Relaxed structures: amorphous Si45Al38Ba17 oxynitride with 24% N

A learned potential made each cell by melting and quenching, and DFT then relaxed it at 0 K.

A cell of the glass, with its volume free (Al16Ba7N14O46Si18), relaxed in r2SCAN+rVV10:
101
Lattice="11.2123 0 0 0 11.2123 0 0 0 11.2123" pbc="T T T"
N 0.506 1.197 0.031
O 6.146 5.555 0.036
Al 8.272 8.1 0.036
Ba 1.674 5.513 0.224
Si 5.482 9.672 0.186
O 8.75 0.785 0.313
O 1.563 8.608 0.328
Al 3.264 8.64 0.34
O 3.927 6.998 0.438
N 6.484 8.228 0.48
N 9.804 8.656 0.755
Si 5.511 6.757 0.855
N 8.564 3.43 1.147
N 2.516 0.444 1.347
Si 8.402 1.756 1.53
N 4.447 9.65 1.573
Al 0.683 0.752 1.891
O 6.843 1.486 1.962
O 10.442 5.578 2.199
Si 10.172 9.136 2.319
Si 3.668 10.943 2.332
O 5.459 6.495 2.475
Al 9.097 4.563 2.56
O 5.391 3.478 2.709
N 0.004 10.46 2.652
O 9.218 1.369 2.87
O 1.923 5.828 3.03
O 0.167 8.076 3.039
O 4.678 0.855 3.162
O 0.495 1.947 3.228
Si 5.89 1.996 3.161
Al 6.033 5.042 3.279
O 7.747 5.322 3.339
Al 0.246 6.37 3.295
O 8.855 9.024 3.279
Al 1.295 9.491 3.514
Ba 6.339 8.761 3.56
O 2.873 10.302 3.608
Si 10.254 2.163 3.873
O 9.698 3.67 3.998
O 6.652 2.052 4.581
Si 2.222 5.628 4.608
O 5.598 5.103 4.965
O 2.449 4.095 5.063
O 0.63 6.11 5.13
O 3.394 6.607 5.148
O 1.313 9.038 5.177
O 9.77 1.453 5.341
Ba 9.804 10.01 5.404
Al 7.912 1.688 5.747
Ba 3.775 0.708 5.832
Si 4.879 6.289 5.804
Ba 8.257 5.456 5.912
O 5.87 7.551 5.887
O 7.421 0.132 6.35
O 0.401 3.055 6.355
Si 1.86 3.7 6.575
Si 1.648 9.099 6.734
Al 0.513 6.266 7.039
Al 10.3 2.19 7.054
N 8.523 2.825 7.116
O 9.057 8.494 7.11
O 0.798 10.47 7.128
O 4.677 5.696 7.307
O 3.134 9.494 7.253
N 3.057 2.82 7.381
O 1.717 5.101 7.374
O 1.083 7.812 7.457
O 5.949 3.247 7.753
Al 4.421 4.073 7.882
O 10.208 5.837 7.88
Al 6.756 11.084 7.94
O 5.012 11.103 7.974
Si 7.38 2.834 8.365
N 11.013 1.209 8.486
Si 9.079 8.984 8.647
Si 0.371 10.838 8.671
Ba 5.921 7.445 8.824
Al 3.695 10.237 8.769
O 7.188 1.333 9.046
N 7.76 10.001 9.055
Al 2.625 2.966 9.182
N 10.604 9.63 9.302
Si 9.947 6.367 9.423
O 1.949 10.856 9.508
O 3.797 4.224 9.55
N 8.701 7.518 9.553
O 1.019 3.359 9.743
O 7.536 3.826 9.681
Si 11.156 2.116 9.938
O 9.709 2.776 10.007
O 0.129 6.948 10.018
O 3.207 1.682 10.239
N 4.321 9.307 10.165
Al 7.734 0.118 10.317
O 9.559 5.266 10.568
Si 8.808 3.869 10.743
Al 11.211 8.591 10.746
Si 2.118 0.705 10.947
Ba 5.41 3.062 11.196
O 6.25 11.054 11.184

A cell of the glass, with its volume free (Al15Ba7N15O45Si19), relaxed in r2SCAN+rVV10:
101
Lattice="11.0988 0 0 0 11.0988 0 0 0 11.0988" pbc="T T T"
O 7.763 6.849 0.134
O 6.58 0.223 0.379
O 1.392 6.666 0.435
O 5.404 8.067 0.769
Ba 10.598 4.741 0.939
Si 7.694 1.314 1.035
O 7.611 4.594 1.344
Al 2.008 2.2 1.435
O 3.849 2.118 1.652
Si 7.767 6.258 1.656
Ba 7.578 9.199 1.737
N 0.948 0.774 1.808
Si 1.796 7.291 1.881
N 8.777 0.454 2.013
O 3.327 7.016 2.222
O 1.255 8.807 2.171
O 1.516 3.717 2.266
O 9.169 6.619 2.298
Al 4.954 7.466 2.324
N 6.839 2.148 2.386
O 6.522 6.658 2.569
Al 10.446 1.019 2.727
Si 7.08 3.789 2.761
Al 5.037 1.806 2.887
O 0.956 6.261 2.894
Al 1.353 10.43 2.908
O 10.1 2.701 3.067
O 5.571 4.251 3.122
O 5.151 8.852 3.338
O 5.647 0.211 3.489
Si 1.494 4.8 3.513
Al 7.565 0.56 3.614
O 2.984 10.555 3.697
O 8.245 4.257 3.799
Si 4.53 10.145 3.997
N 10.926 10.889 4.053
N 2.99 4.926 4.21
O 8.276 9.93 4.171
Si 9.769 3.691 4.279
Si 4.431 4.067 4.331
O 4.371 2.425 4.392
N 0.15 4.586 4.613
Ba 9.999 7.42 4.683
Si 9.487 10.751 4.986
N 8.403 1.075 5.185
O 3.96 7.619 5.593
O 4.693 10.169 5.642
N 4.959 4.799 5.734
Al 3.496 5.951 5.695
N 9.583 3.442 5.948
O 0.859 8.103 6.203
Si 8.421 2.303 6.375
O 6.937 3.072 6.394
Si 11.035 4.311 6.371
O 9.924 10.085 6.381
Ba 1.325 10.685 6.369
Si 4.522 8.767 6.539
Si 6.214 4.515 6.774
O 2.269 5.883 6.895
O 7.205 5.745 6.986
Ba 4.711 1.654 7.109
O 5.978 8.396 7.133
N 10.704 5.826 7.189
Si 1.027 6.862 7.189
O 0.871 3.37 7.264
O 3.427 9.274 7.645
O 8.711 1.738 7.861
Ba 7.968 10.08 7.878
Al 6.65 7.025 8.02
O 2.328 1.522 8.247
O 5.415 4.208 8.189
O 6.388 0.608 8.747
O 1.396 7.472 8.746
O 8.138 7.618 8.683
Al 10.17 5.41 8.91
Al 1.184 2.999 9.013
Al 2.519 8.89 9.077
Al 9.155 2.519 9.356
N 5.539 6.623 9.421
O 8.768 4.324 9.451
O 10.817 2.148 9.577
O 0.656 4.76 9.595
Si 4.885 5.031 9.551
O 1.936 10.479 9.647
Si 2.674 0.902 9.728
O 3.279 5.123 9.671
O 5.642 9.446 9.799
Al 1.887 6.117 9.954
O 10.078 6.682 10.095
Si 5.71 11.086 10.054
N 4.272 0.825 10.225
Si 8.779 7.616 10.163
O 3.391 8.021 10.253
Si 5.011 7.991 10.331
N 2.249 2.37 10.64
O 8.987 9.14 10.599
N 5.457 3.892 10.719
Al 7.295 3.854 10.704
Ba 10.748 10.926 10.825
N 8.217 2.297 10.907
Al 4.193 2.551 11.016

A cell of the glass, with its volume free (Al16Ba7N14O46Si18), relaxed in r2SCAN+rVV10:
101
Lattice="11.2282 0 0 0 11.2282 0 0 0 11.2282" pbc="T T T"
O 3.467 0.941 0.304
Al 6.347 4.418 0.45
O 2.617 9.68 0.354
O 6.367 1.067 0.583
O 10.335 10.875 0.72
O 3.037 4.903 0.905
O 8.023 4.094 1.12
Al 4.836 1.621 1.155
Ba 8.731 8.701 1.255
N 5.177 3.443 1.499
Ba 0.408 5.606 1.854
Al 2.027 9.574 1.965
Si 3.788 4.088 2.158
Al 10.589 0.035 2.396
O 2.296 7.818 2.373
O 5.017 0.894 2.744
O 2.745 2.914 2.759
O 0.77 10.326 2.846
Ba 7.532 1.968 2.949
O 9.759 6.927 2.946
O 10.653 1.734 2.976
O 3.548 9.827 2.958
O 9.055 10.693 3.094
O 3.89 5.161 3.401
O 5.014 7.677 3.438
Si 3.501 8.156 3.417
O 7.655 8.29 3.736
Si 4.379 11.072 3.744
Si 9 7.485 4.239
Si 2.738 2.28 4.317
O 3.096 0.648 4.405
Al 6.122 8.539 4.527
Si 10.866 1.911 4.582
N 5.496 10.273 4.697
Al 9.17 10.279 4.796
Si 4.337 4.73 4.944
O 2.945 8.203 4.939
O 9.87 8.631 5.026
N 1.205 2.413 5.079
O 10.376 0.434 5.235
O 9.858 3.04 5.233
N 3.927 3.082 5.171
N 6.062 4.482 5.182
O 8.29 6.298 5.186
Ba 1.319 10.117 5.707
N 6.595 1.427 5.847
Si 7.428 5.11 5.811
Si 6.454 11.002 5.926
Al 5.506 2.781 6.033
N 3.697 5.689 6.145
O 10.761 5.796 6.065
N 7.954 10.284 6.124
Al 3.933 7.439 6.164
O 5.718 7.888 6.167
Al 9.999 4.284 6.523
Al 1.318 2.625 6.923
N 8.181 4.273 7.054
Si 0.091 6.701 7.282
O 0.276 8.299 7.276
O 1.065 0.971 7.446
Ba 8.824 1.415 7.356
O 5.604 10.334 7.404
O 11.131 3.494 7.705
Al 2.966 5.322 7.737
O 2.661 3.5 7.776
O 5.319 3.481 7.768
O 3.716 8.164 7.751
Al 5.406 8.601 7.833
O 1.433 6.068 7.86
Ba 9.037 8.953 8.054
N 4.035 1.184 8.157
Al 6.831 4.245 8.407
Si 3.988 2.75 8.518
O 6.503 5.933 8.491
O 10.171 6.499 8.488
Si 5.193 0.144 8.651
Si 0.789 0.582 8.992
O 6.7 0.669 9.034
O 10.552 10.97 9.117
O 6.369 8.293 9.281
O 3.487 5.701 9.433
O 1.99 10.819 9.49
Al 0.104 3.553 9.589
Ba 1.9 7.978 9.655
Si 6.723 6.788 9.832
O 4.543 10.391 9.828
N 0.47 1.842 10.037
O 3.834 3.278 10.067
N 7.024 3.543 10.083
Si 9.846 6.209 10.074
O 8.352 6.947 10.215
O 1.352 4.541 10.317
N 9.871 4.52 10.291
Al 7.13 1.631 10.412
Si 2.947 4.594 10.506
Si 3.185 10.886 10.634
Al 10.297 0.807 10.677
N 8.897 1.891 10.728
Si 8.62 3.549 10.892
O 10.788 7.071 11.065
O 6.094 6.111 11.162

A cell of the glass, with its volume free (Al15Ba7N15O45Si19), relaxed in r2SCAN+rVV10:
101
Lattice="11.0425 0 0 0 11.0425 0 0 0 11.0425" pbc="T T T"
Al 7.211 5.154 0.14
Al 10.406 5.84 0.21
N 7.162 3.368 0.265
N 0.414 4.363 0.256
O 8.755 8.088 0.471
Al 2.318 4.672 0.606
Al 5.911 9.611 0.553
Si 3.527 10.32 0.776
O 7.392 10.26 1.021
Si 8.476 0.324 1.195
O 5.219 1.728 1.279
O 2.92 3.166 1.306
Ba 0.448 8.722 1.386
Si 6.565 2.573 1.59
N 2.805 0.482 1.654
O 4.548 9.401 1.725
Ba 0.471 2.178 1.755
N 7.396 5.876 1.849
Si 8.584 7.16 1.835
Si 3.704 1.882 1.902
O 7.777 1.5 2.048
O 2.772 5.769 2.048
N 10.167 6.487 1.958
O 9.863 10.927 1.966
N 6.389 3.529 2.976
O 9.206 4.039 2.986
O 7.972 8.084 3.025
Si 7.675 4.67 3.052
Ba 5.229 7.094 3.111
Al 10.5 5.29 3.321
O 3.91 2.059 3.529
O 1.069 4.446 3.494
Si 10.345 10.826 3.616
Si 2.485 5.368 3.654
O 0.505 9.791 3.787
O 10.698 1.257 4.132
Al 4.974 3.306 4.208
O 8.974 10.313 4.342
Al 7.72 9.07 4.385
N 3.927 4.812 4.515
O 1.967 6.648 4.547
O 6.045 9.749 4.546
Ba 3.193 10.612 4.453
Ba 8.085 1.852 4.637
O 7.564 5.204 4.611
O 10.063 5.873 4.919
O 5.79 2.577 5.634
Si 8.862 5.114 5.713
Ba 0.968 3.15 5.848
N 9.367 3.58 6.182
N 7.706 8.497 6.17
Al 1.876 6.784 6.341
Al 6.384 9.809 6.283
O 2.333 0.987 6.399
Al 4.392 5.263 6.381
N 5.416 6.91 6.544
O 2.974 8.204 6.521
O 7.357 0.182 6.578
Ba 10.296 9.542 6.575
O 8.142 5.905 6.96
Si 7.098 7.143 6.96
N 2.738 5.404 7.16
O 0.37 6.979 7.24
Si 5.735 2.669 7.303
Si 4.346 8.013 7.328
O 5.033 9.571 7.437
O 5.261 4.189 7.471
Al 9.076 2.837 7.728
Si 3.09 1.381 7.772
N 4.789 1.371 7.851
Si 7.71 0.632 8.088
N 9.429 0.877 8.222
N 7.29 2.351 8.205
O 2.648 2.889 8.165
Si 2.379 4.49 8.529
O 1.157 8.903 8.536
O 0.696 4.337 8.567
O 7.021 7.435 8.7
Si 0.172 7.626 8.728
O 9.644 8.148 8.714
O 2.876 0.122 8.858
O 4.324 7.599 8.927
Al 4.986 10.903 8.868
O 6.813 10.795 9.1
O 9.448 3.466 9.375
Al 1.632 10.151 9.608
Si 10.326 0.782 9.708
Si 5.657 7.106 9.704
Si 0.081 3.518 9.849
Al 8.508 7.515 9.854
N 0.447 1.907 9.987
Al 7.996 2.59 10.005
O 2.889 4.888 10.008
O 5.832 5.625 10.228
O 0.296 6.944 10.196
O 10.987 10.433 10.195
O 8.736 5.811 10.418
O 4.744 10.58 10.633
O 8.93 1.078 10.801
O 6.063 8.05 10.933
O 2.439 9.445 11.001

A cell of the glass, with its volume free (Al16Ba7N14O46Si18), relaxed in r2SCAN+rVV10:
101
Lattice="11.0197 0 0 0 11.0197 0 0 0 11.0197" pbc="T T T"
Al 7.555 1.026 0.01
Si 10.355 10.514 0.179
O 7.794 2.732 0.279
Al 0.669 4.924 0.399
Al 9.436 7.46 0.454
Si 8.925 3.843 0.651
N 2.428 4.597 0.663
N 5.008 5.329 0.732
Si 4.83 7.004 0.744
O 10.555 3.697 0.863
N 5.842 8.37 0.889
O 10.963 6.559 1.057
O 7.567 0.314 1.58
O 8.23 4.923 1.61
O 10.517 10.442 1.78
Ba 2.305 1.981 2.041
O 3.7 7.003 2.025
N 8.568 7.659 2.002
O 1.762 8.82 2.031
Al 3.557 5.182 2.072
Si 6.858 8.104 2.251
Ba 6.275 3.139 2.439
O 9.237 2.505 2.741
Si 0.651 9.758 2.754
O 5.132 0.336 2.899
Al 11.008 6.782 2.87
Si 6.726 10.996 2.939
O 6.443 6.705 2.995
Al 8.131 5.95 3.127
Al 2.719 7.84 3.208
N 3.836 3.925 3.272
N 7.14 9.404 3.368
O 9.998 5.497 3.497
O 10.682 8.55 3.463
O 1.55 6.585 3.585
Al 8.862 8.715 3.595
Al 10.084 3.727 3.653
N 1.444 10.87 3.705
O 0.832 3.347 3.82
O 7.28 1 4.127
Al 8.94 1.501 4.165
O 7.674 4.53 4.196
O 9.915 0.108 4.653
O 8.589 7.38 4.72
O 3.491 8.373 4.682
Si 4.012 4.215 4.893
Si 0.479 0.123 5.042
Ba 4.239 10.805 5.146
O 9.651 2.815 5.18
Si 1.244 3.036 5.349
O 5.475 3.644 5.449
O 3.844 5.736 5.424
Si 6.965 4.343 5.637
O 2.845 3.282 5.691
O 1.052 1.467 5.818
Al 4.234 7.356 5.945
Al 7.533 7.353 6.083
O 0.738 9.928 6.132
Ba 0.968 6.626 6.196
O 6.801 5.788 6.314
O 0.455 3.973 6.426
O 5.804 8.188 6.358
O 7.779 3.438 6.714
Al 9.609 3.475 6.856
O 3.329 7.374 7.486
N 8.041 8.273 7.609
O 9.629 5.166 7.663
Si 0.45 9.935 7.728
Si 6.403 8.328 8.003
O 9.934 2.274 8.191
O 0.182 8.345 8.152
N 10.001 10.509 8.284
O 1.833 10.555 8.382
O 4.963 1.448 8.547
Ba 1.85 3.148 8.472
O 5.92 6.919 8.678
Al 9.439 8.664 8.698
Si 9.298 0.912 8.813
Al 4.208 6.566 8.78
N 5.741 9.647 8.817
Ba 6.577 4.13 8.897
Si 6.111 0.266 9.002
N 7.638 0.907 9.069
N 3.807 4.833 9.086
Si 9.857 5.464 9.207
O 0.404 5.265 9.669
O 9.428 6.979 9.725
Si 2.261 10.886 9.947
O 8.91 4.547 10.132
Si 4.418 1.552 10.181
N 2.754 1.402 10.28
O 4.047 7.435 10.368
Ba 1.62 7.817 10.377
O 3.314 9.811 10.499
O 9.57 0.787 10.598
Al 5.066 9.535 10.624
N 5.611 0.415 10.711
Si 3.906 4.506 10.719
O 9.673 9.108 10.676
O 0.872 10.494 10.719
O 4.703 2.995 10.881

A cell of the glass, with its volume free (Al16Ba7N14O46Si18), relaxed in r2SCAN+rVV10:
101
Lattice="11.14 0 0 0 11.14 0 0 0 11.14" pbc="T T T"
Si 4.421 0.216 0.097
Ba 9.748 5.591 0.563
O 2.062 8.694 0.881
N 11.087 1.28 1.02
Al 3.081 7.13 1.089
Si 0.807 2.741 1.202
O 5.502 4.645 1.165
Si 5.954 6.175 1.187
Ba 7.097 10.096 1.182
O 4.867 0.525 1.628
O 2.442 2.788 1.6
O 4.734 7.138 1.674
Al 0.69 8.901 2.043
O 11.009 7.299 2.136
N 2.262 5.98 2.228
O 7.223 6.485 2.193
N 0.293 3.791 2.494
Al 10.361 0.638 2.571
O 8.589 0.775 2.574
Al 2.145 4.203 2.615
O 10.722 10.032 2.831
Ba 5.549 2.671 2.854
Si 1.039 6.703 3.142
O 8.395 8.62 3.083
O 1.607 8.324 3.537
Si 7.339 7.481 3.553
O 6.404 0.444 3.947
O 3.374 3.912 3.858
O 5.947 8.209 3.864
O 10.909 1.382 4.048
Si 7.948 0.825 4.122
Al 11.035 3.087 4.113
Al 9.497 9.445 4.144
Ba 4.363 10.299 4.189
Ba 4.064 6.544 4.508
O 8.048 2.338 4.707
O 7.941 6.532 4.745
N 0.827 6.329 4.789
O 8.826 10.867 4.934
O 9.949 4.232 5.148
Al 0.83 8.226 5.264
Si 2.83 3.526 5.365
N 1.156 3.591 5.409
N 10.209 8.552 5.527
O 3.452 2.05 5.686
Si 0.227 5 5.702
Al 8.54 3.399 6.02
O 1.762 9.494 5.989
O 3.533 4.665 6.259
Si 7.51 6.195 6.326
O 5.978 6.828 6.294
Ba 10.99 0.458 6.62
N 7.26 4.552 6.623
O 4.134 8.419 6.596
O 4.1 10.961 6.769
O 6.613 9.451 6.939
Si 5.628 8.175 7.099
Si 9.611 8.309 7.095
Si 3.828 1.369 7.154
O 11.101 5.495 7.22
Al 2.983 9.604 7.223
O 9.249 2.454 7.358
N 8.32 7.19 7.499
O 2.218 6.705 7.779
N 5.026 2.261 7.947
Al 3.126 5.16 7.886
N 9.253 9.809 7.912
O 2.401 1.23 7.99
Al 6.038 3.987 7.957
O 10.981 7.984 8.029
Si 7.587 10.144 8.06
O 7.146 0.522 8.168
Si 0.673 6.616 8.244
O 1.981 4.041 8.585
N 4.754 5.104 8.726
O 5.744 7.79 8.687
Si 8.87 2.774 8.945
N 2.42 9.779 8.942
Si 6.249 1.623 8.963
N 7.197 3.028 9.162
Si 2.135 0.279 9.347
O 9.849 3.995 9.375
Al 0.465 4.249 9.409
Al 7.502 7.533 9.356
O 0.508 0.597 9.477
O 7.466 9.421 9.579
O 0.45 6.018 9.724
Al 4.918 6.584 9.668
Al 9.405 9.236 9.718
O 9.301 1.501 9.936
O 9.021 7.624 10.287
O 5.693 0.946 10.364
Ba 3.666 3.31 10.499
O 3.48 7.238 10.479
Al 3.062 9.035 10.453
Si 10.525 0.696 10.659
N 2.955 0.757 10.697
O 6.408 6.655 10.76
O 0.784 3.56 10.958
O 4.582 9.728 11.039
O 9.975 10.305 10.955
